Tetragonal HfMn4As2 from first principles

The starting structure is a guess, made by putting other elements into another crystal's structure, and relaxing or resizing it with learned potentials.

How was it computed?
PBEsol: plane-wave DFT (our DFT code), gave the structure
HSE06: hybrid DFT (our DFT code), at the PBEsol geometry
MACE-MPA-0: machine-learned potential, relaxed for itself
r2SCAN: meta-GGA DFT (VASP), at the PBEsol geometry

Computing times, on virtual CPUs of a shared AMD EPYC server
Method | k-points | One run
PBEsol (our DFT code) | 4×4×8 | 94 s on 1 CPU
r2SCAN (VASP) | 4×4×8 | not given
mBEEF (VASP) | 4×4×8 | not given
HSE06 (our DFT code) | 4×4×8 | 3.2 min on 12 CPUs
MACE-MPA-0 | n/a | under 1 s on 1 CPU
PBEsol+DMFT (w2dynamics) | 10×6×6 | not given
One run is the wall time to compute the 14-atom cell from scratch, at fixed geometry with those k-points, plus any analysis of its bands, orbitals and charges, which differs between methods. DMFT's k-points and times are for primitive cells, which can have fewer atoms, and one run covers its bands and all the iterations of its loop.

The formation energy's elemental references include antiferromagnetic fcc Mn. HSE06 tends to make a metal's bands too wide and its moments too large, so a GGA is often nearer to measurement. The density of states is a broadened average over interpolated bands, and can be 20% or more from the value at the Fermi level itself. The spins were started parallel, and another order may lie lower.

Where are the atoms?
Tetragonal, P42/mnm (No. 136), with a = 6.938 Å, c = 3.741 Å
Mn 8i (0.146, 0.586, 0)
As 4f (0.286, 0.286, 0)
Hf 2a (0, 0, 0)

What does the calculation predict?
Property | Method and value
Formation energy (eV/atom) | PBEsol gives −0.429, MACE-MPA-0 gives −0.331
Spin moment per atom (μB) | PBEsol gives 0.07, HSE06 gives 1.83, r2SCAN gives 0.91
Volume per atom (Å³) | PBEsol gives 12.86, MACE-MPA-0 gives 13.56
Bulk modulus (GPa) | MACE-MPA-0 gives 129
Density of states within 0.4 eV of E_F (states/eV per atom) | PBEsol gives 1.02, HSE06 gives 0.44, r2SCAN gives 0.71

It has no band gap in PBEsol, and the states at the Fermi level are mainly Mn d. It has none in HSE06 either. With 6×6×11 k-points in place of 4×4×8, PBEsol converged to another spin state. r2SCAN in our DFT code has no result, as it relaxes the parent to another structure. Dynamical mean-field theory (PBEsol+DMFT in w2dynamics; U = 6 eV and J = 0.76 eV on Mn d; a static U of 2 eV on As p) describes the paramagnet at 600 K. Such results depend on U and J, and some true Mott insulators stay metals. The paramagnet is a Fermi liquid. It has a mass enhancement of 1.8 and unscreened d moments of up to 0.7 μB.

What is known of its stability?
At 0 K, MACE-MPA-0 finds no imaginary vibration in a supercell of 28 atoms.